Relaxed crystal structures

ScCuGe (R3m), relaxed in r2SCAN:
{"group": "R3m", "cell": {"a": 4.139, "c": 50.114}, "sites": [["Ge", "3a", 0, 0, 0], ["Ge", "3a", 0, 0, 0.7342], ["Ge", "3a", 0, 0, 0.133], ["Ge", "3a", 0, 0, 0.8656], ["Ge", "3a", 0, 0, 0.265], ["Cu", "3a", 0, 0, 0.6837], ["Cu", "3a", 0, 0, 0.0794], ["Cu", "3a", 0, 0, 0.8119], ["Cu", "3a", 0, 0, 0.2111], ["Cu", "3a", 0, 0, 0.9443], ["Sc", "3a", 0, 0, 0.3704], ["Sc", "3a", 0, 0, 0.4374], ["Sc", "3a", 0, 0, 0.5034], ["Sc", "3a", 0, 0, 0.569], ["Sc", "3a", 0, 0, 0.6338]]}

ScCuGe (R3m), no spin, relaxed in r2SCAN:
{"group": "R3m", "cell": {"a": 4.14, "c": 50.36}, "sites": [["Ge", "3a", 0, 0, 0], ["Ge", "3a", 0, 0, 0.7346], ["Ge", "3a", 0, 0, 0.1343], ["Ge", "3a", 0, 0, 0.8669], ["Ge", "3a", 0, 0, 0.266], ["Cu", "3a", 0, 0, 0.6796], ["Cu", "3a", 0, 0, 0.0596], ["Cu", "3a", 0, 0, 0.7901], ["Cu", "3a", 0, 0, 0.1881], ["Cu", "3a", 0, 0, 0.9214], ["Sc", "3a", 0, 0, 0.3659], ["Sc", "3a", 0, 0, 0.4313], ["Sc", "3a", 0, 0, 0.4968], ["Sc", "3a", 0, 0, 0.5624], ["Sc", "3a", 0, 0, 0.6287]]}

Lu2Sc3Cu5Ge5 (R3m), relaxed in r2SCAN:
{"group": "R3m", "cell": {"a": 4.163, "c": 51.187}, "sites": [["Ge", "3a", 0, 0, 0], ["Ge", "3a", 0, 0, 0.7327], ["Ge", "3a", 0, 0, 0.1342], ["Ge", "3a", 0, 0, 0.8691], ["Ge", "3a", 0, 0, 0.2667], ["Cu", "3a", 0, 0, 0.6834], ["Cu", "3a", 0, 0, 0.0756], ["Cu", "3a", 0, 0, 0.8109], ["Cu", "3a", 0, 0, 0.2142], ["Cu", "3a", 0, 0, 0.9459], ["Sc", "3a", 0, 0, 0.3693], ["Lu", "3a", 0, 0, 0.437], ["Lu", "3a", 0, 0, 0.5055], ["Sc", "3a", 0, 0, 0.5715], ["Sc", "3a", 0, 0, 0.6346]]}

Y2Sc3Cu5Ge5 (R3m), relaxed in r2SCAN:
{"group": "R3m", "cell": {"a": 4.187, "c": 51.85}, "sites": [["Ge", "3a", 0, 0, 0], ["Ge", "3a", 0, 0, 0.7371], ["Ge", "3a", 0, 0, 0.1332], ["Ge", "3a", 0, 0, 0.8635], ["Ge", "3a", 0, 0, 0.2683], ["Cu", "3a", 0, 0, 0.683], ["Cu", "3a", 0, 0, 0.0821], ["Cu", "3a", 0, 0, 0.8113], ["Cu", "3a", 0, 0, 0.2039], ["Cu", "3a", 0, 0, 0.9465], ["Y", "3a", 0, 0, 0.3719], ["Sc", "3a", 0, 0, 0.4388], ["Sc", "3a", 0, 0, 0.5021], ["Y", "3a", 0, 0, 0.5693], ["Sc", "3a", 0, 0, 0.6353]]}

Y2Sc3Cu5Ge5 (R3m), no spin, relaxed in r2SCAN:
{"group": "R3m", "cell": {"a": 4.188, "c": 51.827}, "sites": [["Ge", "3a", 0, 0, 0], ["Ge", "3a", 0, 0, 0.7371], ["Ge", "3a", 0, 0, 0.1335], ["Ge", "3a", 0, 0, 0.8715], ["Ge", "3a", 0, 0, 0.2678], ["Cu", "3a", 0, 0, 0.6831], ["Cu", "3a", 0, 0, 0.0817], ["Cu", "3a", 0, 0, 0.8076], ["Cu", "3a", 0, 0, 0.216], ["Cu", "3a", 0, 0, 0.9469], ["Y", "3a", 0, 0, 0.3719], ["Sc", "3a", 0, 0, 0.4388], ["Y", "3a", 0, 0, 0.5063], ["Sc", "3a", 0, 0, 0.573], ["Sc", "3a", 0, 0, 0.6354]]}
